Relaxed surfaces of V5GeSi2 (Fmmm)

Miller indices refer to the conventional cell with roughly a = 4.8 Å, b = 13.3 Å, c = 13.3 Å. A slab's termination, or an adsorbate's site, needn't be the most stable one. Unless it was free, the lattice is the bulk crystal's, which may come from another functional.

A (111) slab (6 Ge, 12 Si and 30 V atoms, net moment 3.9 μB), relaxed in r2SCAN:
48
Lattice="7.0557 0 0 0.7867 7.0302 0 0 0 26.548" pbc="T T F"
V 4.446 0.539 7.535
Ge 2.285 4.177 7.684
Si 5.857 5.216 7.792
V 2.111 1.692 7.936
V 0.993 6.365 8.043
Si 6.513 1.656 8.301
V 4.455 3.09 8.319
V 3.638 6.054 8.772
V 7.31 3.77 9.262
Si 3.601 1.127 9.855
V 1.159 1.056 10.01
V 6.402 6.71 9.958
Si 5.126 4.611 10.09
V 2.868 3.449 10.24
Ge 1.554 5.611 10.494
V 5.611 2.23 10.801
V 3.784 6.208 11.526
Ge 0.788 2.802 11.822
V 6.556 4.967 12.132
V 0.403 0.355 12.239
Si 4.322 3.86 12.215
V 3.005 1.708 12.354
Si 4.998 0.242 12.543
V 2.065 4.682 12.972
V 5.777 2.348 13.576
Si 2.845 6.788 14.005
V 4.837 5.323 14.194
Si 3.521 3.171 14.333
V 7.439 6.675 14.309
V 1.287 2.064 14.416
Ge 7.055 4.229 14.726
V 4.058 0.822 15.022
V 2.232 4.8 15.747
Ge 6.289 1.419 16.054
V 4.974 3.581 16.308
Si 2.716 2.42 16.458
V 6.683 5.975 16.538
V 1.441 0.32 16.59
Si 4.241 5.904 16.693
V 0.533 3.26 17.287
V 4.204 0.976 17.776
V 3.387 3.941 18.229
Si 1.329 5.374 18.247
V 6.85 0.665 18.505
V 5.732 5.338 18.612
Si 1.986 1.814 18.756
Ge 5.557 2.853 18.864
V 3.397 6.491 19.013

A (100) slab (10 Ge, 20 Si and 50 V atoms, net moment 0.3 μB), relaxed in r2SCAN with the first 20 atoms held:
80
Lattice="9.4194 0 0 0.0276 9.4193 0 0 0 26.3145" pbc="T T F"
V 4.723 4.71 11.941
V 0 0 11.992
Si 4.71 0 11.967
Si 0.014 4.71 11.967
V 2.604 0.662 13.145
Si 7.861 1.563 13.145
V 5.447 2.097 13.145
V 0.67 2.602 13.145
Ge 3.152 3.142 13.145
V 7.334 3.979 13.145
V 2.113 5.441 13.145
Ge 6.295 6.277 13.145
V 8.777 6.817 13.145
V 4 7.322 13.145
Si 1.586 7.856 13.145
V 6.843 8.757 13.145
V 0 0 14.297
Si 4.71 0 14.323
Si 0.014 4.71 14.323
V 4.723 4.71 14.348
V 0 0 7.249
Ge 3.154 3.151 8.251
Ge 6.293 6.268 8.251
Si 7.793 1.598 8.381
Si 1.653 7.822 8.381
V 2.566 0.68 8.584
V 0.682 2.529 8.559
V 8.765 6.89 8.559
V 6.881 8.74 8.584
V 5.403 2.128 8.665
V 7.296 4.012 8.672
V 2.151 5.408 8.672
V 4.044 7.291 8.665
V 4.723 4.71 9.447
V 0 0 9.511
Si 4.71 0 9.502
Si 0.014 4.71 9.486
V 6.787 0.743 10.79
Ge 1.561 1.556 10.844
V 4.04 2.084 10.775
V 8.68 2.634 10.774
Si 6.245 3.179 10.845
V 2.096 4.04 10.773
V 7.351 5.379 10.773
Si 3.202 6.241 10.845
V 0.767 6.785 10.774
V 5.407 7.336 10.775
Ge 7.886 7.863 10.844
V 2.66 8.676 10.79
V 6.799 0.734 15.485
Ge 1.569 1.567 15.497
V 4.056 2.086 15.508
V 8.691 2.623 15.472
Si 6.252 3.178 15.507
V 2.098 4.047 15.505
V 7.349 5.372 15.505
Si 3.195 6.241 15.507
V 0.756 6.796 15.472
V 5.391 7.334 15.508
Ge 7.878 7.852 15.497
V 2.648 8.685 15.485
Si 4.71 0 16.69
Si 0.014 4.71 16.681
V 0 0 16.78
V 4.723 4.71 16.878
Si 7.817 1.628 17.748
V 5.39 2.088 17.697
V 7.347 4.043 17.705
V 2.1 5.376 17.705
V 4.057 7.331 17.697
Si 1.63 7.791 17.748
V 2.604 0.639 17.806
V 0.645 2.613 17.797
V 8.801 6.806 17.797
V 6.843 8.781 17.806
Ge 3.131 3.122 17.947
Ge 6.315 6.298 17.947
V 0 0 19.04
Si 4.71 0 19.041
Si 0.014 4.71 19.037

A (001) slab (8 Ge, 16 Si and 40 V atoms), relaxed in r2SCAN:
64
Lattice="4.7119 0 0 0 13.3015 0 0 0 27.9005" pbc="T T F"
Si 1.178 3.326 7.251
Si 3.534 3.326 7.251
Ge 2.356 6.715 8.188
Ge 0 13.237 8.188
V 2.356 1.316 8.325
V 0 5.336 8.324
V 0 8.114 8.359
V 2.356 11.838 8.358
V 0 2.304 9.214
V 2.356 4.346 9.214
V 2.356 9.032 9.358
V 0 10.92 9.358
V 1.184 0.031 10.561
V 3.528 0.031 10.561
Si 2.356 2.24 10.583
Si 0 4.411 10.583
V 1.172 6.619 10.561
V 3.54 6.619 10.561
Si 0 8.813 10.649
Si 2.356 11.139 10.649
V 0 2.354 11.935
V 2.356 4.297 11.936
V 2.356 9.024 11.951
V 0 10.928 11.951
Ge 2.356 6.663 12.804
Ge 0 13.29 12.804
V 2.356 1.362 12.908
V 0 5.288 12.908
V 0 8.004 12.971
V 2.356 11.948 12.97
Si 1.178 3.325 13.933
Si 3.534 3.325 13.933
Si 1.178 9.976 13.968
Si 3.534 9.976 13.968
V 0 1.353 14.93
V 2.356 5.298 14.93
V 2.356 8.013 14.993
V 0 11.939 14.993
Ge 2.356 0.012 15.096
Ge 0 6.639 15.096
V 2.356 2.373 15.95
V 0 4.277 15.949
V 0 9.005 15.965
V 2.356 10.947 15.965
Si 0 2.162 17.252
Si 2.356 4.489 17.252
V 1.184 6.682 17.34
V 3.528 6.682 17.34
Si 2.356 8.89 17.318
Si 0 11.062 17.318
V 1.172 13.27 17.34
V 3.54 13.27 17.34
V 2.356 2.381 18.542
V 0 4.269 18.543
V 0 8.955 18.687
V 2.356 10.997 18.687
V 0 1.463 19.542
V 2.356 5.187 19.542
V 2.356 7.966 19.576
V 0 11.985 19.576
Ge 2.356 0.064 19.713
Ge 0 6.586 19.712
Si 1.178 9.976 20.649
Si 3.534 9.976 20.649

A (011) slab (6 Ge, 12 Si and 30 V atoms, net moment 4.4 μB), relaxed in r2SCAN:
48
Lattice="4.7119 0 0 0 9.4194 0 0 0 29.2037" pbc="T T F"
V 0 3.987 7.536
V 2.356 5.379 7.482
Ge 0 6.441 8.203
Si 2.356 3.062 8.291
V 0 2.217 9.183
V 2.356 7.243 9.255
Si 1.177 0.013 9.687
Si 3.535 0.013 9.687
V 1.187 4.748 9.881
V 3.525 4.748 9.881
V 2.356 2.081 10.567
V 0 7.373 10.601
Ge 0 3.164 11.474
Si 2.356 6.279 11.474
V 0 0.658 11.925
V 2.356 8.718 11.91
V 2.356 4.041 12.5
V 0 5.461 12.51
Ge 2.356 1.552 13.023
Si 0 7.88 13.01
V 2.356 6.816 13.883
V 0 2.587 13.951
V 1.149 0 14.602
V 3.562 0 14.602
Si 1.179 4.71 14.602
Si 3.533 4.71 14.602
V 2.356 2.603 15.321
V 0 6.832 15.253
Si 0 1.539 16.193
Ge 2.356 7.867 16.181
V 0 3.958 16.693
V 2.356 5.378 16.704
V 2.356 0.701 17.294
V 0 8.761 17.278
Si 2.356 3.14 17.73
Ge 0 6.255 17.73
V 0 2.047 18.603
V 2.356 7.338 18.636
V 1.187 4.672 19.323
V 3.525 4.672 19.323
Si 1.177 9.407 19.517
Si 3.535 9.407 19.517
V 2.356 2.176 19.949
V 0 7.202 20.02
Si 2.356 6.357 20.913
Ge 0 2.978 21.001
V 2.356 4.041 21.722
V 0 5.432 21.668

A (113) slab (8 Ge, 16 Si and 40 V atoms, net moment 6.9 μB), relaxed in r2SCAN:
64
Lattice="7.0557 0 0 2.36 9.4274 0 0 0 27.1246" pbc="T T F"
Ge 2.311 2.974 7.284
V 7.191 4.222 7.591
Si 5.208 0.859 7.94
Si 5.133 5.582 7.896
V 2.685 5.561 8
V 7.362 1.88 8.531
V 4.534 3.172 8.48
V 8.886 8.133 8.575
V 2.855 1.227 9.118
V 7.151 6.145 9.251
V 4.403 7.458 9.301
Si 6.622 8.636 9.4
V 1.931 3.939 9.634
Si 6.499 3.614 9.968
Ge 0.8 0.016 10.319
V 4.543 5.078 10.395
Ge 2.321 6.265 10.438
V 5.574 1.138 10.52
Si 3.647 2.638 10.935
V 1.19 2.362 11.19
Si 5.913 7.083 11.198
V 8.114 8.16 11.543
V 3.043 0.075 11.568
V 7.333 5.078 11.764
V 3.66 7.487 12.206
V 5.614 3.064 12.387
V 2.842 4.452 12.404
V 0.379 0.744 12.75
Si 5.094 5.513 12.784
Si 4.979 0.503 13.061
V 3.017 1.943 13.481
Ge 8.636 6.336 13.543
Ge 0.78 3.092 13.582
V 6.399 7.484 13.644
Si 4.437 8.925 14.063
Si 4.321 3.914 14.341
V 9.037 8.683 14.375
V 6.574 4.975 14.721
V 3.802 6.363 14.737
V 5.756 1.94 14.919
V 2.083 4.349 15.36
V 1.302 1.267 15.581
V 6.372 9.353 15.556
Si 3.503 2.345 15.927
V 8.226 7.065 15.934
Si 5.769 6.79 16.19
V 3.841 8.29 16.605
Ge 7.095 3.163 16.687
V 4.872 4.349 16.73
Ge 8.615 9.411 16.806
Si 2.916 5.814 17.157
V 7.484 5.488 17.49
Si 2.794 0.792 17.725
V 5.013 1.969 17.824
V 2.264 3.282 17.874
V 6.561 8.2 18.007
V 0.53 1.295 18.549
V 4.882 6.256 18.644
V 2.053 7.548 18.594
V 6.731 3.867 19.124
Si 4.282 3.846 19.229
Si 4.208 8.569 19.185
V 2.225 5.205 19.533
Ge 7.105 6.453 19.841

A (151) slab (10 Ge, 20 Si and 50 V atoms, net moment 5 μB), relaxed in r2SCAN:
80
Lattice="7.0741 0 0 3.151 12.9462 0 0 0 25.1942" pbc="T T F"
Si 6.982 1.419 7.378
Si 2.81 3.457 7.369
V 4.352 9.945 7.436
Ge 8.929 10.467 7.47
V 4.23 5.588 7.623
V 2.397 7.922 7.742
V 4.992 0.062 7.796
V 6.738 6.458 8.129
V 5.039 2.799 8.153
Ge 5.962 11.777 8.263
V 2.166 1.343 8.43
Si 1.93 5.485 8.351
V 6.989 9.178 8.493
V 3.5 12.075 8.495
V 7.506 3.536 8.588
Si 4.742 7.934 8.65
Si 5.5 4.903 9.6
V 6.674 0.902 9.795
Si 8.28 7.395 9.757
V 2.681 9.433 9.792
V 3.25 3.898 9.898
V 8.002 11.588 9.875
Ge 4.178 1.323 9.961
V 5.218 10.183 10.195
V 3.476 6.521 10.306
Ge 1.309 2.523 10.704
V 7.732 5.157 10.668
V 5.32 12.909 10.704
V 5.975 7.312 10.756
V 5.9 2.862 10.937
Si 7.493 9.326 10.89
Si 3.163 11.747 10.996
Si 3.943 8.763 11.801
V 5.112 4.731 12.038
Si 6.68 11.242 12.006
V 5.042 0.304 12.121
V 3.325 2.451 12.244
Ge 2.636 5.102 12.24
V 8.826 7.664 12.181
V 0.472 1.046 12.572
V 8.968 10.389 12.622
V 7.689 3.771 13.013
Ge 6.805 6.333 12.954
V 6.116 8.985 12.95
V 4.398 11.131 13.073
Si 2.76 0.193 13.188
V 4.329 6.705 13.156
Si 5.498 2.672 13.393
Si 9.428 12.634 14.199
Si 1.947 2.109 14.305
V 3.54 8.574 14.257
V 3.466 4.123 14.438
V 1.708 6.278 14.526
Ge 8.132 8.913 14.49
V 7.271 11.472 14.49
V 5.964 4.914 14.888
V 4.222 1.253 14.999
Ge 5.262 10.113 15.234
V 6.191 7.538 15.297
V 4.589 12.794 15.319
V 6.759 2.003 15.403
Si 1.161 4.04 15.437
V 2.766 10.533 15.4
Si 3.94 6.532 15.594
Si 4.699 3.502 16.545
V 1.935 7.9 16.606
V 2.451 2.257 16.701
V 9.091 12.306 16.699
Si 7.51 5.95 16.844
V 7.275 10.093 16.764
Ge 6.63 12.604 16.931
V 4.401 8.637 17.041
V 2.702 4.978 17.065
V 4.449 11.373 17.398
V 7.043 3.514 17.453
V 5.21 5.848 17.571
Ge 0.512 0.969 17.724
V 5.088 1.49 17.758
Si 6.63 7.979 17.825
Si 2.458 10.017 17.816

A (115) slab (10 Ge, 20 Si and 50 V atoms, net moment 5.1 μB), relaxed in r2SCAN:
80
Lattice="7.0557 0 0 -3.1224 12.9531 0 0 0 25.2269" pbc="T T F"
Ge 3.862 8.102 7.271
Si -0.328 6.068 7.385
V -1.932 12.404 7.426
V 1.071 3.943 7.58
Si 2.658 11.96 7.596
V 6.213 1.535 7.73
V 1.809 9.452 7.862
V 3.614 3.028 8.106
V 1.862 6.804 8.182
Si 5.85 4.037 8.38
Si -0.324 10.665 8.359
V 3.863 0.293 8.512
V -0.917 8.18 8.486
V 4.305 10.383 8.475
Ge 1.581 1.55 8.599
V 4.406 6.022 8.62
Ge 2.368 4.634 9.58
V 6.569 0.083 9.788
Si 5.115 2.129 9.785
V 3.512 8.568 9.774
V 0.074 5.658 9.933
V 1.673 10.869 9.875
Si 1.047 8.186 9.991
V -1.033 12.259 10.187
V 0.304 3.029 10.338
V 4.626 4.377 10.716
Si 5.223 7.005 10.706
V -0.909 9.513 10.71
V 2.845 2.22 10.802
Si 4.333 0.196 10.918
V 2.776 6.692 10.922
Ge 3.939 10.689 11.024
Ge 0.804 0.774 11.825
Si 0.397 11.232 12.025
V 1.952 4.755 12.056
V 1.868 9.205 12.095
V 5.619 1.899 12.229
V 0.13 7.071 12.212
Si -0.492 4.415 12.257
V 4.43 8.438 12.548
V 2.649 12.13 12.679
V 3.017 0.544 13.015
Si 3.639 3.2 12.97
V 4.583 5.716 12.998
V -1.843 11.363 13.131
V 1.195 2.86 13.171
Si -0.373 9.336 13.202
Ge 2.343 6.841 13.402
Ge 3.141 9.878 14.203
V 0.371 0.922 14.305
Si -1.187 7.419 14.309
V 0.301 5.395 14.425
Si 4.98 0.609 14.521
V 5.577 3.237 14.511
V 0.933 11.055 14.517
V 2.842 4.586 14.889
V 1.057 8.309 15.04
Si -1.022 12.381 15.236
V 3.073 1.956 15.294
Si 5.087 5.486 15.442
V 3.634 7.531 15.439
V -1.649 9.698 15.352
V 3.568 11.999 15.453
Ge 0.779 2.981 15.647
V 5.796 1.593 16.607
Ge 1.565 6.064 16.628
V -0.716 7.321 16.715
V 0.942 12.387 16.741
Si 4.352 3.578 16.847
V 2.775 10.185 16.752
Si 0.348 9.903 16.868
V 1.284 0.811 17.045
V -0.467 4.587 17.121
V -1.785 11.116 17.364
V 3.99 6.08 17.497
V 2.076 3.672 17.647
Si 4.422 8.608 17.63
Si 3.475 1.547 17.842
V 1.956 8.163 17.801
Ge 3.218 12.465 17.956

A (131) slab (8 Ge, 16 Si and 40 V atoms, net moment 5.3 μB), relaxed in r2SCAN:
64
Lattice="7.0741 0 0 -2.3539 9.4152 0 0 0 27.0995" pbc="T T F"
Si -0.074 1.736 7.369
V 4.887 0.496 7.543
Ge 0.443 8.482 7.778
Si 2.847 3.855 7.913
V -2.045 8.56 8.034
V 2.143 1.543 8.431
V 5.041 2.922 8.512
V 4.202 5.976 8.639
V 0.451 3.529 9.092
V 2.506 7.96 9.248
V -0.345 6.636 9.319
Si 1.912 5.51 9.373
V 6.664 0.731 9.622
Ge 4.154 1.098 9.944
Si 5.506 4.698 10.356
Si 4.681 7.866 10.421
V -0.211 9.013 10.372
V 3.269 3.614 10.476
Ge 1.303 2.087 10.936
V 5.894 2.376 11.222
Si 1.211 7.064 11.172
V 0.648 4.662 11.524
V 3.447 6.026 11.506
V 2.677 9.028 11.787
V -1.082 6.688 12.152
V 0.453 0.222 12.415
V 3.324 1.644 12.416
V 5.112 3.936 12.723
Si 0.395 8.632 12.763
Ge 2.628 4.205 13.044
V 0.621 2.732 13.491
Si 3.943 7.806 13.526
Si 5.498 1.629 13.574
V 1.746 6.703 13.608
Ge -0.262 5.229 14.056
Si 1.972 0.802 14.336
V 4.329 5.499 14.376
V -0.957 7.791 14.683
V 1.913 9.213 14.684
V 3.448 2.746 14.947
V 6.764 0.406 15.312
V 5.994 3.409 15.594
V 1.718 4.773 15.576
Si 1.156 2.371 15.927
V 3.546 7.058 15.877
Ge 1.063 7.347 16.164
V -0.903 5.82 16.624
V 2.577 0.422 16.727
Si 4.759 1.568 16.679
Si 3.934 4.737 16.744
Ge -1.787 8.336 17.156
V 2.776 8.704 17.478
Si 0.454 3.925 17.726
V 2.711 2.799 17.781
V -0.139 1.475 17.851
V 1.916 5.905 18.008
V 5.238 3.458 18.46
V 4.399 6.512 18.588
V 0.223 7.892 18.668
V 4.411 0.875 19.066
Si -0.481 5.579 19.186
Ge 1.923 0.953 19.322
V 4.554 8.939 19.556
Si 2.441 7.698 19.731

A (133) slab (8 Ge, 16 Si and 40 V atoms, net moment 3.3 μB), relaxed in r2SCAN with the first 24 atoms held:
64
Lattice="9.4194 0 0 4.6959 8.4932 0 0 0 24.8421" pbc="T T F"
V 5.419 4.06 10.771
V 6.782 6.778 10.94
Si 4.682 8.164 10.985
V 9.392 8.185 10.999
V 2.091 1.018 11.087
V 10.062 3.78 11.191
Ge 3.124 3.481 11.64
Ge 10.964 6.315 11.636
V 4.026 6.015 12.085
V 7.3 0.284 12.189
V 4.696 1.61 12.278
Si 9.406 1.631 12.292
V 7.306 3.017 12.336
V 8.668 5.735 12.506
Si 7.834 8.278 12.939
Si 6.254 5.439 12.951
V 5.419 7.981 13.384
V 2.086 2.206 13.553
V 4.696 3.613 13.612
Si 9.406 3.592 13.598
V 11.511 4.939 13.7
V 10.062 7.701 13.804
Ge 6.268 1.743 14.249
Ge 12.543 7.402 14.253
V 13.125 6.827 7.516
Si 7.946 0.809 7.701
Si 10.824 6.13 7.781
Si 4.69 4.27 8.142
V 5.618 0.064 8.316
V 6.733 2.935 8.419
V 9.223 4.037 8.361
V 6.797 5.746 8.549
V 5.355 8.411 8.69
Ge 7.876 8.159 8.949
Ge 1.591 2.456 9.014
V 4.088 2.156 9.454
V 12.013 4.762 9.483
V 9.356 6.115 9.659
Si 4.666 6.161 9.654
V 12.015 7.633 9.687
V 8.699 1.853 9.933
Si 7.807 4.362 10.342
Si 6.257 1.543 10.365
V 8.75 1.428 14.699
V 7.33 4.195 14.878
V 4.707 5.56 14.924
Si 9.419 5.58 14.915
V 7.33 6.955 14.975
V 4.004 1.085 15.14
Si 1.59 0.817 15.449
Si 3.138 3.632 15.532
V 10.103 3.343 15.914
V 11.538 5.982 16.115
V 4.66 7.681 16.247
V 6.836 0.366 16.342
V 5.389 3.118 16.398
Si 9.486 7.447 16.482
Ge 7.822 2.684 16.986
Ge 6.102 5.686 16.995
V 8.582 5.117 17.129
V 7.216 8.066 17.296
V 2.567 2.137 17.443
V 9.713 1.195 17.462
Si 4.705 1.041 17.666
